Relaxed surfaces of YHfN2 (R-3m)

Miller indices refer to the conventional cell with roughly a = 3.3 Å, c = 16.5 Å. A slab's termination, or an adsorbate's site, needn't be the most stable one. Unless it was free, the lattice is the bulk crystal's, which may come from another functional.

A (10-14) slab with H added as an adsorbate (HHf8N16Y8), relaxed in RPBE with the first 16 atoms held:
33
Lattice="6.6613 0 0 0 6.7281 0 0 0 22.5508" pbc="T T F"
N 0 3.595 6.449
N 3.331 3.595 6.449
Y 1.665 1.764 6.488
Y 4.996 1.764 6.488
N 0 6.7 6.522
N 3.331 6.7 6.522
Hf 1.665 5.144 6.645
Hf 4.996 5.144 6.645
N 1.665 5.21 8.722
N 4.996 5.21 8.722
N 1.665 1.649 8.835
N 4.996 1.649 8.835
Hf 0 0.102 8.885
Hf 3.331 0.102 8.885
Y 0 3.395 8.888
Y 3.331 3.395 8.888
N 0 0.139 11.246
N 3.33 0.139 11.246
Hf 1.665 1.658 11.194
Hf 4.996 1.668 11.196
Y 1.665 5.142 11.195
Y 4.996 5.131 11.176
N 0.01 3.303 11.313
N 3.321 3.303 11.313
N 4.996 1.859 13.405
Hf 3.339 3.363 13.388
Hf 6.653 3.363 13.388
N 1.665 1.788 13.534
N 4.996 4.843 13.505
N 1.665 4.919 13.622
Y 3.394 0.007 13.774
Y 6.598 0.007 13.774
H 4.996 0.06 15.373

A (10-14) slab with H added as an adsorbate (HHf8N16Y8), relaxed in RPBE with the first 16 atoms held:
33
Lattice="6.6613 0 0 0 6.7281 0 0 0 22.5508" pbc="T T F"
N 0 3.595 6.449
N 3.331 3.595 6.449
Y 1.665 1.764 6.488
Y 4.996 1.764 6.488
N 0 6.7 6.522
N 3.331 6.7 6.522
Hf 1.665 5.144 6.645
Hf 4.996 5.144 6.645
N 1.665 5.21 8.722
N 4.996 5.21 8.722
N 1.665 1.649 8.835
N 4.996 1.649 8.835
Hf 0 0.102 8.885
Hf 3.331 0.102 8.885
Y 0 3.395 8.888
Y 3.331 3.395 8.888
N 0 0.146 11.241
N 3.331 0.137 11.202
Hf 1.639 1.713 11.21
Hf 5.022 1.713 11.21
Y 1.643 5.101 11.185
Y 5.018 5.101 11.185
N 0 3.289 11.309
N 3.331 3.311 11.33
Hf 3.331 3.355 13.413
N 1.706 1.8 13.461
N 4.956 1.799 13.461
Y 3.331 0.011 13.562
Y 0 0.073 13.624
Hf 0 3.425 13.644
N 1.662 4.936 13.599
N 4.999 4.937 13.599
H 0.001 2.993 15.53

A (10-14) slab with OH added as an adsorbate (HHf8N16OY8), relaxed in RPBE with the first 16 atoms held:
34
Lattice="6.6613 0 0 0 6.7281 0 0 0 22.5508" pbc="T T F"
N 0 3.595 6.449
N 3.331 3.595 6.449
Y 1.665 1.764 6.488
Y 4.996 1.764 6.488
N 0 6.7 6.522
N 3.331 6.7 6.522
Hf 1.665 5.144 6.645
Hf 4.996 5.144 6.645
N 1.665 5.21 8.722
N 4.996 5.21 8.722
N 1.665 1.649 8.835
N 4.996 1.649 8.835
Hf 0 0.102 8.885
Hf 3.331 0.102 8.885
Y 0 3.395 8.888
Y 3.331 3.395 8.888
N 3.333 0.139 11.245
N 6.659 0.139 11.245
Hf 1.665 1.664 11.19
Hf 4.996 1.657 11.191
Y 1.665 5.134 11.178
Y 4.996 5.144 11.196
N 3.34 3.303 11.311
N 6.651 3.303 11.311
N 1.665 1.856 13.399
Hf 0.01 3.36 13.382
Hf 3.321 3.36 13.382
N 4.996 1.783 13.535
N 1.665 4.821 13.504
N 4.996 4.926 13.628
Y 0.062 0.018 13.792
Y 3.269 0.018 13.792
O 1.665 0.104 15.537
H 1.665 6.027 16.08

A (10-14) slab with OH added as an adsorbate (HHf8N16OY8), relaxed in RPBE with the first 16 atoms held:
34
Lattice="6.6613 0 0 0 6.7281 0 0 0 22.5508" pbc="T T F"
N 0 3.595 6.449
N 3.331 3.595 6.449
Y 1.665 1.764 6.488
Y 4.996 1.764 6.488
N 0 6.7 6.522
N 3.331 6.7 6.522
Hf 1.665 5.144 6.645
Hf 4.996 5.144 6.645
N 1.665 5.21 8.722
N 4.996 5.21 8.722
N 1.665 1.649 8.835
N 4.996 1.649 8.835
Hf 0 0.102 8.885
Hf 3.331 0.102 8.885
Y 0 3.395 8.888
Y 3.331 3.395 8.888
N 0 0.143 11.186
N 3.331 0.131 11.238
Hf 1.653 1.664 11.196
Hf 5.009 1.664 11.196
Y 1.651 5.129 11.188
Y 5.011 5.129 11.188
N 0 3.297 11.331
N 3.33 3.301 11.321
Hf -0.001 3.341 13.41
Hf 3.33 3.371 13.4
N 1.672 1.803 13.48
N 4.988 1.804 13.479
Y 3.332 0.018 13.597
N 1.676 4.887 13.579
N 4.985 4.887 13.578
Y 0 6.711 13.98
O 6.649 0.113 16.04
H 6.646 0.169 17.001

A (10-14) slab with OH added as an adsorbate (HHf8N16OY8), relaxed in RPBE with the first 16 atoms held:
34
Lattice="6.6613 0 0 0 6.7281 0 0 0 22.5508" pbc="T T F"
N 0 3.595 6.449
N 3.331 3.595 6.449
Y 1.665 1.764 6.488
Y 4.996 1.764 6.488
N 0 6.7 6.522
N 3.331 6.7 6.522
Hf 1.665 5.144 6.645
Hf 4.996 5.144 6.645
N 1.665 5.21 8.722
N 4.996 5.21 8.722
N 1.665 1.649 8.835
N 4.996 1.649 8.835
Hf 0 0.102 8.885
Hf 3.331 0.102 8.885
Y 0 3.395 8.888
Y 3.331 3.395 8.888
N 0 0.14 11.234
N 3.331 0.136 11.202
Hf 1.637 1.71 11.201
Hf 5.024 1.71 11.206
Y 1.644 5.095 11.184
Y 5.02 5.094 11.187
N 3.332 3.308 11.324
N 6.659 3.288 11.317
Hf 3.328 3.366 13.402
N 1.694 1.806 13.471
N 4.964 1.801 13.471
Y 0.003 0.048 13.596
Y 3.33 0.013 13.557
N 1.684 4.944 13.576
N 4.988 4.938 13.594
Hf 0.006 3.399 13.71
O 0.051 3.156 15.73
H 5.997 3.316 16.357
